Relaxed structures from a DFT study of N at the Σ13 (431)[-111] symmetric tilt grain boundary in fcc Cu

They can include metastable forms and reference structures, such as a clean host or a free molecule. Learned potentials proposed many of the starting structures, and made any amorphous part.

A slab (204 Cu and 1 N atoms), relaxed in r2SCAN with the first 30 atoms held:
205
Lattice="8.2576 5.2632 0 -2.0644 10.5264 0 0 0 36.46" pbc="T T F"
Cu -0.029 3.389 15.951
Cu 2.035 8.652 15.951
Cu 4.101 13.914 15.951
Cu 2.105 2.071 16.213
Cu 4.17 7.334 16.213
Cu 6.234 12.597 16.213
Cu 0.033 5.803 16.358
Cu 6.226 5.803 16.358
Cu 2.098 11.066 16.358
Cu -0.005 1.479 17.526
Cu 4.051 5.285 17.508
Cu 2.059 6.742 17.526
Cu -0.078 10.548 17.508
Cu 6.115 10.548 17.508
Cu 4.125 12.004 17.526
Cu 4.105 2.859 17.551
Cu 1.799 4.215 17.596
Cu -0.025 8.122 17.551
Cu 6.169 8.122 17.551
Cu 3.864 9.479 17.596
Cu 5.928 14.742 17.596
Cu 0.005 5.762 18.693
Cu 6.199 5.762 18.693
Cu 2.071 11.025 18.693
Cu 2.086 2.026 18.859
Cu 4.151 7.29 18.859
Cu 6.215 12.553 18.859
Cu -0.052 3.346 19.14
Cu 2.012 8.609 19.14
Cu 4.077 13.871 19.14
Cu 4.143 4.904 6.495
Cu -0.007 10.006 6.48
Cu 6.236 10.089 6.509
Cu 4.175 13.997 6.722
Cu -0.008 3.411 6.811
Cu 2.058 8.612 6.787
N 3.106 12.491 6.812
Cu 1.977 1.941 7.094
Cu 4.135 7.252 7.106
Cu 6.264 12.541 7.081
Cu 2.053 11.034 7.226
Cu 0.02 5.835 7.395
Cu 6.221 5.851 7.387
Cu 2.043 4.402 7.74
Cu 4.134 9.623 7.733
Cu 6.19 14.956 7.723
Cu 4.058 2.97 8.024
Cu 0.006 8.218 8.091
Cu 6.178 8.233 8.079
Cu -0.018 1.555 8.44
Cu 2.071 6.794 8.416
Cu 4.155 12.051 8.383
Cu 4.126 5.415 8.823
Cu 0.008 10.676 8.804
Cu 6.197 10.694 8.822
Cu 2.075 9.26 9.141
Cu 0.003 3.997 9.173
Cu 6.21 4.007 9.151
Cu 2.066 2.585 9.517
Cu 4.132 7.849 9.53
Cu 6.202 13.12 9.513
Cu 2.085 11.68 9.832
Cu 0.031 6.427 9.852
Cu 6.209 6.432 9.852
Cu 2.083 5.008 10.217
Cu 4.152 10.279 10.207
Cu 6.211 15.539 10.212
Cu 4.136 3.58 10.52
Cu 0.014 8.849 10.537
Cu 6.204 8.847 10.543
Cu 0.015 2.173 10.923
Cu 2.085 7.434 10.909
Cu 4.154 12.697 10.899
Cu 0.025 11.289 11.243
Cu 4.154 6.023 11.256
Cu 6.222 11.291 11.252
Cu 0.022 4.598 11.593
Cu 6.209 4.589 11.583
Cu 2.09 9.859 11.579
Cu 2.071 3.187 11.976
Cu 4.139 8.45 11.978
Cu 6.203 13.715 11.973
Cu 0.029 7.035 12.302
Cu 6.22 7.026 12.307
Cu 2.097 12.293 12.281
Cu 0.038 0.352 12.672
Cu 2.103 5.618 12.674
Cu 4.168 10.881 12.671
Cu 4.138 4.177 12.953
Cu 0.013 9.448 12.952
Cu 6.205 9.445 12.955
Cu 0.014 2.781 13.402
Cu 2.08 8.045 13.393
Cu 4.148 13.304 13.398
Cu 2.107 1.386 13.712
Cu 4.168 6.645 13.717
Cu 6.234 11.913 13.715
Cu 0.046 5.199 14.009
Cu 6.237 5.192 14.008
Cu 2.11 10.463 14.006
Cu 2.05 3.801 14.47
Cu 4.115 9.063 14.469
Cu 6.18 14.328 14.47
Cu 0.03 7.645 14.776
Cu 6.221 7.642 14.775
Cu 2.094 12.903 14.767
Cu 0.074 0.946 15.133
Cu 2.138 6.213 15.133
Cu 4.204 11.473 15.134
Cu 4.16 4.746 15.296
Cu 0.032 10.014 15.293
Cu 6.226 10.012 15.294
Cu 4.113 4.694 19.723
Cu -0.014 9.958 19.724
Cu 6.178 9.957 19.724
Cu 0.04 0.893 19.914
Cu 2.104 6.157 19.915
Cu 4.168 11.419 19.913
Cu 0.001 7.592 20.291
Cu 6.195 7.592 20.291
Cu 2.065 12.855 20.291
Cu 2.02 3.752 20.602
Cu 4.085 9.015 20.6
Cu 6.15 14.279 20.6
Cu 0.002 5.145 21.044
Cu 6.196 5.144 21.044
Cu 2.067 10.408 21.045
Cu 2.071 1.326 21.339
Cu 4.136 6.588 21.337
Cu 6.199 11.852 21.337
Cu -0.011 2.723 21.666
Cu 2.053 7.986 21.667
Cu 4.118 13.249 21.666
Cu 4.109 4.128 22.087
Cu -0.02 9.392 22.088
Cu 6.174 9.391 22.088
Cu 0.002 0.299 22.384
Cu 2.066 5.563 22.384
Cu 4.131 10.826 22.384
Cu -0.004 6.976 22.756
Cu 6.189 6.975 22.756
Cu 2.06 12.238 22.758
Cu 2.045 3.131 23.089
Cu 4.11 8.394 23.087
Cu 6.174 13.657 23.088
Cu -0.011 4.541 23.463
Cu 6.182 4.541 23.463
Cu 2.053 9.805 23.464
Cu 4.12 5.968 23.798
Cu -0.009 11.231 23.8
Cu 6.184 11.231 23.799
Cu -0.011 2.12 24.141
Cu 2.053 7.383 24.141
Cu 4.118 12.646 24.14
Cu 4.111 3.533 24.512
Cu -0.018 8.796 24.513
Cu 6.176 8.796 24.513
Cu 2.051 4.954 24.847
Cu 4.115 10.217 24.846
Cu 6.179 15.48 24.846
Cu -0.013 6.369 25.206
Cu 6.181 6.369 25.206
Cu 2.052 11.632 25.207
Cu 2.046 2.52 25.555
Cu 4.11 7.783 25.554
Cu 6.174 13.046 25.554
Cu -0.02 3.936 25.912
Cu 6.173 3.936 25.912
Cu 2.044 9.2 25.913
Cu 4.108 5.36 26.254
Cu -0.02 10.623 26.255
Cu 6.173 10.623 26.254
Cu -0.013 1.516 26.602
Cu 2.05 6.779 26.603
Cu 4.115 12.042 26.602
Cu 4.104 2.931 26.95
Cu 6.168 8.194 26.95
Cu -0.025 8.194 26.95
Cu 2.042 4.34 27.287
Cu 4.107 9.604 27.287
Cu 6.171 14.867 27.287
Cu -0.039 5.763 27.638
Cu 6.155 5.763 27.638
Cu 2.026 11.027 27.639
Cu 2.029 1.887 28.054
Cu 4.093 7.151 28.053
Cu 6.158 12.413 28.053
Cu -0.036 3.299 28.389
Cu 2.027 8.563 28.389
Cu 4.092 13.826 28.389
Cu 4.101 4.743 28.731
Cu -0.028 10.006 28.733
Cu 6.165 10.007 28.732
Cu -0.02 0.908 29.054
Cu 2.044 6.171 29.053
Cu 4.109 11.435 29.054
Cu -0.029 7.586 29.36
Cu 6.166 7.586 29.36
Cu 2.037 12.85 29.361
Cu 2.043 3.754 29.652
Cu 4.107 9.017 29.651
Cu 6.172 14.279 29.651
Cu 0.007 5.158 29.955
Cu 6.201 5.158 29.954
Cu 2.071 10.422 29.955

A slab (203 Cu and 1 N atoms), relaxed in r2SCAN with the first 30 atoms held:
204
Lattice="8.2576 5.2632 0 -2.0644 10.5264 0 0 0 36.46" pbc="T T F"
Cu -0.029 3.389 15.951
Cu 2.035 8.652 15.951
Cu 4.101 13.914 15.951
Cu 2.105 2.071 16.213
Cu 4.17 7.334 16.213
Cu 6.234 12.597 16.213
Cu 0.033 5.803 16.358
Cu 6.226 5.803 16.358
Cu 2.098 11.066 16.358
Cu -0.005 1.479 17.526
Cu 4.051 5.285 17.508
Cu 2.059 6.742 17.526
Cu -0.078 10.548 17.508
Cu 6.115 10.548 17.508
Cu 4.125 12.004 17.526
Cu 4.105 2.859 17.551
Cu 1.799 4.215 17.596
Cu -0.025 8.122 17.551
Cu 6.169 8.122 17.551
Cu 3.864 9.479 17.596
Cu 5.928 14.742 17.596
Cu 0.005 5.762 18.693
Cu 6.199 5.762 18.693
Cu 2.071 11.025 18.693
Cu 2.086 2.026 18.859
Cu 4.151 7.29 18.859
Cu 6.215 12.553 18.859
Cu -0.052 3.346 19.14
Cu 2.012 8.609 19.14
Cu 4.077 13.871 19.14
Cu 4.171 4.811 6.501
Cu 0.04 10.074 6.501
Cu 6.234 10.074 6.501
Cu 0.015 3.401 6.799
Cu 2.079 8.663 6.798
Cu 4.144 13.927 6.798
Cu 2.07 1.974 7.098
Cu 4.134 7.237 7.097
Cu 6.199 12.501 7.097
Cu 0.016 5.821 7.393
Cu 6.209 5.821 7.395
Cu 2.08 11.084 7.394
Cu 2.071 4.393 7.724
Cu 4.135 9.655 7.725
Cu 6.199 14.919 7.725
Cu 4.126 2.948 8.061
Cu -0.003 8.211 8.061
Cu 6.19 8.211 8.062
Cu -0.001 1.537 8.406
Cu 2.064 6.8 8.405
Cu 4.128 12.063 8.405
Cu 4.125 5.415 8.817
Cu -0.004 10.679 8.817
Cu 6.19 10.679 8.817
Cu 0.013 3.988 9.158
Cu 6.206 3.987 9.159
Cu 2.077 9.251 9.158
Cu 2.073 2.583 9.515
Cu 4.138 7.845 9.515
Cu 6.202 13.109 9.515
Cu 0.024 6.425 9.844
Cu 6.217 6.425 9.845
Cu 2.088 11.688 9.844
Cu 2.081 5.009 10.208
Cu 4.146 10.272 10.209
Cu 6.21 15.535 10.209
Cu 4.14 3.582 10.531
Cu 0.011 8.845 10.531
Cu 6.205 8.845 10.531
Cu 0.019 2.17 10.909
Cu 2.084 7.433 10.909
Cu 4.148 12.696 10.909
Cu 4.155 6.023 11.251
Cu 0.026 11.286 11.251
Cu 6.219 11.287 11.25
Cu 0.022 4.594 11.588
Cu 6.215 4.594 11.589
Cu 2.086 9.857 11.588
Cu 2.074 3.184 11.972
Cu 4.138 8.447 11.972
Cu 6.203 13.711 11.972
Cu 0.031 7.028 12.298
Cu 6.224 7.027 12.298
Cu 2.095 12.291 12.297
Cu 0.039 0.353 12.67
Cu 2.104 5.616 12.67
Cu 4.168 10.879 12.67
Cu 4.141 4.177 12.953
Cu 0.012 9.441 12.953
Cu 6.205 9.441 12.954
Cu 0.018 2.778 13.397
Cu 2.083 8.041 13.398
Cu 4.147 13.304 13.399
Cu 2.107 1.382 13.715
Cu 4.171 6.645 13.716
Cu 6.236 11.909 13.716
Cu 0.046 5.195 14.009
Cu 6.239 5.194 14.01
Cu 2.111 10.458 14.009
Cu 2.052 3.799 14.466
Cu 4.116 9.062 14.466
Cu 6.181 14.326 14.466
Cu 0.03 7.64 14.771
Cu 6.224 7.64 14.772
Cu 2.094 12.903 14.771
Cu 0.075 0.946 15.132
Cu 2.139 6.209 15.133
Cu 4.203 11.472 15.131
Cu 4.16 4.746 15.293
Cu 0.033 10.01 15.293
Cu 6.225 10.009 15.294
Cu 4.116 4.694 19.724
Cu -0.014 9.958 19.725
Cu 6.179 9.955 19.723
Cu 0.039 0.893 19.915
Cu 2.105 6.155 19.912
Cu 4.168 11.421 19.915
Cu 0.002 7.592 20.292
Cu 6.194 7.59 20.293
Cu 2.065 12.856 20.294
Cu 2.021 3.753 20.602
Cu 4.085 9.019 20.6
Cu 6.149 14.28 20.595
Cu 0.001 5.145 21.042
Cu 6.196 5.147 21.048
Cu 2.067 10.411 21.044
Cu 2.071 1.327 21.334
Cu 4.134 6.591 21.335
Cu 6.2 11.852 21.334
Cu -0.014 2.721 21.668
Cu 2.053 7.989 21.663
Cu 4.119 13.253 21.668
Cu 4.109 4.133 22.091
Cu -0.023 9.394 22.089
Cu 6.172 9.391 22.088
Cu 0.002 0.3 22.383
Cu 2.063 5.567 22.382
Cu 4.13 10.831 22.385
Cu -0.007 6.978 22.757
Cu 6.186 6.977 22.763
Cu 2.063 12.244 22.758
Cu 2.045 3.131 23.084
Cu 4.108 8.397 23.086
Cu 6.174 13.659 23.082
Cu -0.012 4.54 23.459
Cu 6.183 4.543 23.474
Cu 2.051 9.808 23.464
Cu 4.118 5.971 23.797
Cu -0.008 11.234 23.794
Cu 6.184 11.234 23.797
Cu -0.015 2.115 24.147
Cu 2.052 7.387 24.136
Cu 4.121 12.649 24.151
Cu 4.113 3.537 24.521
Cu -0.016 8.797 24.512
Cu 6.174 8.797 24.516
Cu 2.054 4.957 24.839
Cu 4.115 10.224 24.844
Cu 6.185 15.479 24.846
Cu -0.014 6.37 25.199
Cu 6.176 6.363 25.226
Cu 2.053 11.636 25.204
Cu 2.047 2.523 25.547
Cu 4.105 7.787 25.542
Cu 6.178 13.053 25.555
Cu -0.023 3.941 25.902
Cu 6.176 3.942 25.926
Cu 2.046 9.201 25.91
Cu -0.018 10.627 26.247
Cu 4.119 5.371 26.261
Cu 6.171 10.628 26.251
Cu -0.022 1.52 26.601
Cu 2.043 6.782 26.593
Cu 4.117 12.062 26.62
Cu 6.16 8.181 26.947
Cu 4.119 2.932 26.96
Cu -0.029 8.199 26.952
Cu 2.042 4.345 27.27
Cu 4.112 9.612 27.273
Cu 6.173 14.876 27.283
Cu -0.035 5.767 27.629
Cu 2.032 11.022 27.632
Cu 6.127 5.757 27.735
Cu 2.02 1.896 28.025
Cu 4.082 7.161 28.035
Cu 6.17 12.401 28.054
Cu -0.04 3.32 28.367
Cu 2.042 8.559 28.377
Cu 4.078 13.837 28.478
Cu 4.053 4.727 28.715
Cu 0.022 10.012 28.724
Cu 6.162 10.024 28.727
Cu 2.056 6.152 29.046
Cu 4.093 11.432 29.041
Cu 0.014 0.966 29.072
N 6.989 4.852 29.245
Cu 6.154 7.664 29.347
Cu 1.985 12.805 29.35
Cu 0.026 7.562 29.364
Cu 2.012 3.729 29.643
Cu 4.107 9.022 29.642
Cu 6.325 14.211 29.673
Cu 0.001 5.155 29.955
Cu 2.086 10.399 29.97

A slab (204 Cu and 1 N atoms), relaxed in r2SCAN with the first 30 atoms held:
205
Lattice="8.2576 5.2632 0 -2.0644 10.5264 0 0 0 36.46" pbc="T T F"
Cu -0.029 3.389 15.951
Cu 2.035 8.652 15.951
Cu 4.101 13.914 15.951
Cu 2.105 2.071 16.213
Cu 4.17 7.334 16.213
Cu 6.234 12.597 16.213
Cu 0.033 5.803 16.358
Cu 6.226 5.803 16.358
Cu 2.098 11.066 16.358
Cu -0.005 1.479 17.526
Cu 4.051 5.285 17.508
Cu 2.059 6.742 17.526
Cu -0.078 10.548 17.508
Cu 6.115 10.548 17.508
Cu 4.125 12.004 17.526
Cu 4.105 2.859 17.551
Cu 1.799 4.215 17.596
Cu -0.025 8.122 17.551
Cu 6.169 8.122 17.551
Cu 3.864 9.479 17.596
Cu 5.928 14.742 17.596
Cu 0.005 5.762 18.693
Cu 6.199 5.762 18.693
Cu 2.071 11.025 18.693
Cu 2.086 2.026 18.859
Cu 4.151 7.29 18.859
Cu 6.215 12.553 18.859
Cu -0.052 3.346 19.14
Cu 2.012 8.609 19.14
Cu 4.077 13.871 19.14
Cu 4.17 4.81 6.501
Cu 0.041 10.074 6.501
Cu 6.234 10.074 6.5
Cu 0.015 3.4 6.797
Cu 2.08 8.664 6.798
Cu 4.144 13.927 6.797
Cu 2.07 1.974 7.097
Cu 4.134 7.237 7.096
Cu 6.198 12.5 7.096
Cu 0.016 5.82 7.394
Cu 6.21 5.821 7.393
Cu 2.08 11.084 7.394
Cu 2.071 4.392 7.724
Cu 4.135 9.656 7.725
Cu 6.2 14.919 7.723
Cu 4.126 2.947 8.061
Cu -0.003 8.211 8.061
Cu 6.191 8.211 8.061
Cu 0 1.537 8.405
Cu 2.064 6.8 8.405
Cu 4.128 12.064 8.405
Cu 4.125 5.416 8.816
Cu -0.004 10.678 8.817
Cu 6.19 10.679 8.817
Cu 0.013 3.987 9.158
Cu 6.206 3.988 9.158
Cu 2.077 9.251 9.158
Cu 2.073 2.582 9.515
Cu 4.138 7.846 9.514
Cu 6.202 13.109 9.514
Cu 0.024 6.425 9.844
Cu 6.217 6.425 9.844
Cu 2.088 11.688 9.845
Cu 2.081 5.009 10.208
Cu 4.146 10.272 10.209
Cu 6.21 15.535 10.208
Cu 4.141 3.582 10.531
Cu 0.011 8.845 10.53
Cu 6.205 8.845 10.531
Cu 0.019 2.169 10.909
Cu 2.084 7.433 10.908
Cu 4.148 12.696 10.908
Cu 4.155 6.023 11.25
Cu 0.026 11.286 11.251
Cu 6.219 11.287 11.251
Cu 0.022 4.594 11.589
Cu 6.215 4.594 11.588
Cu 2.086 9.857 11.589
Cu 2.074 3.184 11.972
Cu 4.139 8.447 11.972
Cu 6.203 13.711 11.972
Cu 0.031 7.027 12.297
Cu 6.224 7.027 12.297
Cu 2.095 12.291 12.299
Cu 0.039 0.353 12.67
Cu 2.104 5.616 12.669
Cu 4.168 10.88 12.67
Cu 4.141 4.178 12.953
Cu 0.012 9.44 12.953
Cu 6.205 9.441 12.953
Cu 0.018 2.778 13.398
Cu 2.083 8.041 13.398
Cu 4.147 13.304 13.396
Cu 2.107 1.383 13.715
Cu 4.172 6.646 13.716
Cu 6.236 11.909 13.715
Cu 0.046 5.195 14.009
Cu 6.239 5.194 14.009
Cu 2.111 10.458 14.009
Cu 2.052 3.799 14.466
Cu 4.116 9.063 14.466
Cu 6.181 14.325 14.466
Cu 0.03 7.641 14.771
Cu 6.223 7.64 14.771
Cu 2.095 12.903 14.772
Cu 0.074 0.945 15.133
Cu 2.139 6.209 15.131
Cu 4.204 11.472 15.132
Cu 4.161 4.746 15.294
Cu 0.032 10.011 15.293
Cu 6.226 10.01 15.294
Cu 4.116 4.695 19.729
Cu -0.012 9.962 19.723
Cu 6.178 9.952 19.723
Cu 0.042 0.893 19.912
Cu 2.105 6.157 19.916
Cu 4.168 11.417 19.914
Cu 0.002 7.595 20.289
Cu 6.196 7.587 20.296
Cu 2.067 12.855 20.297
Cu 2.024 3.753 20.601
Cu 4.087 9.014 20.601
Cu 6.15 14.281 20.598
Cu 0.003 5.143 21.039
Cu 6.196 5.142 21.044
Cu 2.071 10.412 21.046
Cu 2.075 1.329 21.34
Cu 4.137 6.587 21.346
Cu 6.201 11.851 21.326
Cu -0.009 2.721 21.666
Cu 2.058 7.99 21.663
Cu 4.116 13.246 21.669
Cu 4.111 4.127 22.099
Cu -0.015 9.399 22.081
Cu 6.174 9.388 22.09
Cu 0.005 0.303 22.38
Cu 2.069 5.562 22.383
Cu 4.134 10.826 22.385
Cu -0.001 6.977 22.744
Cu 6.192 6.971 22.765
Cu 2.064 12.238 22.774
Cu 2.048 3.13 23.089
Cu 4.113 8.392 23.095
Cu 6.172 13.657 23.072
Cu -0.01 4.539 23.459
Cu 6.182 4.537 23.465
Cu 2.061 9.81 23.468
Cu 4.123 5.96 23.817
Cu 0.003 11.238 23.803
Cu 6.19 11.233 23.784
Cu -0.003 2.123 24.144
Cu 2.055 7.382 24.133
Cu 4.112 12.638 24.154
Cu 4.108 3.516 24.54
Cu -0.014 8.804 24.487
Cu 6.182 8.796 24.518
Cu 2.055 4.943 24.842
Cu 4.131 10.222 24.846
Cu 6.186 15.491 24.83
Cu -0.011 6.367 25.186
Cu 6.186 6.369 25.218
Cu 2.068 11.617 25.269
Cu 6.167 13.058 25.521
Cu 2.052 2.519 25.56
Cu 4.115 7.772 25.563
Cu -0.014 3.945 25.916
Cu 6.152 3.937 25.903
Cu 2.059 9.204 25.907
Cu 6.192 10.644 26.242
Cu 4.108 5.345 26.281
Cu 0.007 10.632 26.256
Cu -0.008 1.527 26.609
Cu 2.062 6.741 26.573
Cu 4.126 12.046 26.645
Cu -0.026 8.191 26.887
Cu 4.094 2.882 27.016
Cu 6.173 8.21 26.957
Cu 6.124 14.892 27.239
Cu 2.04 4.328 27.298
Cu 4.134 9.607 27.251
Cu -0.017 5.789 27.647
Cu 6.124 5.805 27.649
Cu 2.067 10.939 27.827
Cu 6.236 12.482 28
Cu 2.023 1.885 28.057
Cu 4.079 7.184 28.104
Cu 1.984 8.469 28.279
Cu -0.052 3.318 28.4
Cu 4.075 13.914 28.363
Cu -0.18 9.993 28.628
Cu 6.166 10.051 28.709
Cu 4.074 4.709 28.757
Cu -0.082 0.942 29.057
Cu 2.038 6.157 29.073
Cu 4.348 11.666 29.174
Cu -0.004 7.651 29.437
Cu 6.087 7.678 29.379
Cu 2.048 12.775 29.501
Cu 3.912 9.287 29.615
Cu 2.035 3.732 29.663
Cu 6.107 14.283 29.662
N 2.748 10.965 29.837
Cu -0.001 5.178 29.963
Cu 6.149 5.225 29.97
Cu 1.466 9.695 30.256

A slab (203 Cu and 1 N atoms), relaxed in r2SCAN with the first 30 atoms held:
204
Lattice="8.2576 5.2632 0 -2.0644 10.5264 0 0 0 36.46" pbc="T T F"
Cu -0.029 3.389 15.951
Cu 2.035 8.652 15.951
Cu 4.101 13.914 15.951
Cu 2.105 2.071 16.213
Cu 4.17 7.334 16.213
Cu 6.234 12.597 16.213
Cu 0.033 5.803 16.358
Cu 6.226 5.803 16.358
Cu 2.098 11.066 16.358
Cu -0.005 1.479 17.526
Cu 4.051 5.285 17.508
Cu 2.059 6.742 17.526
Cu -0.078 10.548 17.508
Cu 6.115 10.548 17.508
Cu 4.125 12.004 17.526
Cu 4.105 2.859 17.551
Cu 1.799 4.215 17.596
Cu -0.025 8.122 17.551
Cu 6.169 8.122 17.551
Cu 3.864 9.479 17.596
Cu 5.928 14.742 17.596
Cu 0.005 5.762 18.693
Cu 6.199 5.762 18.693
Cu 2.071 11.025 18.693
Cu 2.086 2.026 18.859
Cu 4.151 7.29 18.859
Cu 6.215 12.553 18.859
Cu -0.052 3.346 19.14
Cu 2.012 8.609 19.14
Cu 4.077 13.871 19.14
Cu 4.133 4.919 6.517
Cu 1.508 7.855 6.525
Cu 6.376 10.112 6.48
Cu 0.051 3.407 6.805
Cu 4.108 13.999 6.791
N 2.721 9.169 6.971
Cu 2.071 1.973 7.13
Cu 3.96 7.419 7.111
Cu 6.154 12.512 7.1
Cu 0.073 5.901 7.336
Cu 2.058 10.991 7.301
Cu 6.15 5.903 7.402
Cu 2.079 4.394 7.729
Cu 4.308 9.818 7.679
Cu 6.149 14.953 7.749
Cu 4.111 2.926 8.009
Cu 6.2 8.25 8.069
Cu -0.136 8.229 8.161
Cu -0.007 1.553 8.411
Cu 4.114 12.136 8.425
Cu 2.031 6.706 8.547
Cu -0.011 10.651 8.744
Cu 4.127 5.443 8.825
Cu 6.233 10.721 8.832
Cu 2.088 9.167 8.986
Cu 0.026 4.016 9.159
Cu 6.178 4.017 9.157
Cu 2.072 2.562 9.505
Cu 4.165 7.856 9.546
Cu 6.162 13.129 9.555
Cu 2.07 11.647 9.778
Cu 0.009 6.419 9.908
Cu 6.224 6.446 9.852
Cu 4.149 10.28 10.189
Cu 6.223 15.55 10.2
Cu 2.087 4.971 10.251
Cu 4.139 3.563 10.51
Cu 0.036 8.86 10.53
Cu 6.22 8.867 10.539
Cu 0.024 2.18 10.91
Cu 2.093 7.439 10.924
Cu 4.127 12.695 10.915
Cu 0.031 11.283 11.237
Cu 4.157 6.017 11.258
Cu 6.209 11.296 11.274
Cu 2.096 9.845 11.532
Cu 0.019 4.592 11.615
Cu 6.219 4.596 11.58
Cu 2.076 3.172 11.975
Cu 4.148 8.454 11.976
Cu 6.207 13.722 11.982
Cu 0.03 7.037 12.322
Cu 6.229 7.032 12.301
Cu 2.089 12.275 12.271
Cu 0.046 0.357 12.665
Cu 2.101 5.614 12.685
Cu 4.162 10.874 12.665
Cu 4.142 4.168 12.943
Cu 0.023 9.45 12.95
Cu 6.206 9.443 12.965
Cu 0.019 2.776 13.403
Cu 2.087 8.046 13.402
Cu 4.145 13.302 13.395
Cu 2.108 1.384 13.714
Cu 4.173 6.646 13.714
Cu 6.232 11.911 13.727
Cu 0.045 5.196 14.022
Cu 6.242 5.194 14.004
Cu 2.111 10.46 13.994
Cu 2.053 3.799 14.47
Cu 4.115 9.063 14.47
Cu 6.183 14.328 14.468
Cu 0.031 7.646 14.78
Cu 6.222 7.64 14.774
Cu 2.094 12.902 14.764
Cu 0.075 0.944 15.133
Cu 2.143 6.21 15.138
Cu 4.2 11.472 15.132
Cu 4.164 4.746 15.29
Cu 0.037 10.015 15.292
Cu 6.222 10.008 15.301
Cu 4.114 4.695 19.724
Cu -0.015 9.958 19.724
Cu 6.178 9.958 19.725
Cu 0.039 0.892 19.915
Cu 2.104 6.156 19.913
Cu 4.168 11.419 19.914
Cu 0.002 7.592 20.29
Cu 6.194 7.592 20.293
Cu 2.065 12.855 20.293
Cu 2.02 3.752 20.6
Cu 4.085 9.016 20.601
Cu 6.149 14.279 20.601
Cu 0.002 5.146 21.045
Cu 6.195 5.145 21.044
Cu 2.067 10.408 21.045
Cu 2.071 1.326 21.339
Cu 4.135 6.589 21.339
Cu 6.199 11.853 21.339
Cu -0.011 2.723 21.666
Cu 2.053 7.986 21.667
Cu 4.117 13.249 21.667
Cu 4.108 4.128 22.089
Cu -0.021 9.391 22.087
Cu 6.172 9.392 22.089
Cu 0.001 0.3 22.385
Cu 2.066 5.563 22.385
Cu 4.13 10.826 22.384
Cu -0.005 6.976 22.757
Cu 6.188 6.976 22.758
Cu 2.059 12.239 22.759
Cu 2.044 3.132 23.088
Cu 4.108 8.395 23.089
Cu 6.173 13.658 23.089
Cu -0.013 4.542 23.464
Cu 6.18 4.542 23.464
Cu 2.051 9.805 23.464
Cu 4.119 5.969 23.8
Cu -0.01 11.231 23.8
Cu 6.183 11.232 23.8
Cu -0.013 2.121 24.142
Cu 2.052 7.384 24.142
Cu 4.116 12.647 24.142
Cu 4.11 3.534 24.515
Cu -0.019 8.797 24.514
Cu 6.174 8.797 24.515
Cu 2.049 4.955 24.848
Cu 4.113 10.219 24.847
Cu 6.178 15.482 24.848
Cu -0.015 6.37 25.207
Cu 6.179 6.37 25.207
Cu 2.05 11.633 25.208
Cu 2.043 2.521 25.555
Cu 4.108 7.785 25.556
Cu 6.172 13.048 25.556
Cu -0.022 3.938 25.913
Cu 6.171 3.938 25.913
Cu 2.043 9.201 25.914
Cu 4.107 5.362 26.256
Cu -0.022 10.625 26.256
Cu 6.171 10.625 26.256
Cu -0.016 1.518 26.604
Cu 2.049 6.781 26.604
Cu 4.113 12.044 26.604
Cu 4.102 2.932 26.952
Cu -0.027 8.195 26.951
Cu 6.166 8.195 26.952
Cu 2.04 4.342 27.288
Cu 4.105 9.605 27.289
Cu 6.169 14.869 27.289
Cu -0.041 5.765 27.641
Cu 6.153 5.765 27.64
Cu 2.024 11.028 27.64
Cu 2.027 1.889 28.055
Cu 4.091 7.152 28.056
Cu 6.156 12.416 28.056
Cu -0.039 3.301 28.391
Cu 2.026 8.565 28.391
Cu 4.09 13.828 28.391
Cu 4.098 4.745 28.734
Cu -0.03 10.008 28.734
Cu 6.162 10.008 28.735
Cu -0.022 0.91 29.056
Cu 2.041 6.173 29.056
Cu 4.106 11.436 29.056
Cu -0.03 7.588 29.363
Cu 6.163 7.588 29.364
Cu 2.034 12.851 29.362
Cu 2.041 3.756 29.653
Cu 4.105 9.019 29.654
Cu 6.171 14.283 29.654
Cu 0.004 5.161 29.958
Cu 6.198 5.161 29.957
Cu 2.069 10.423 29.958
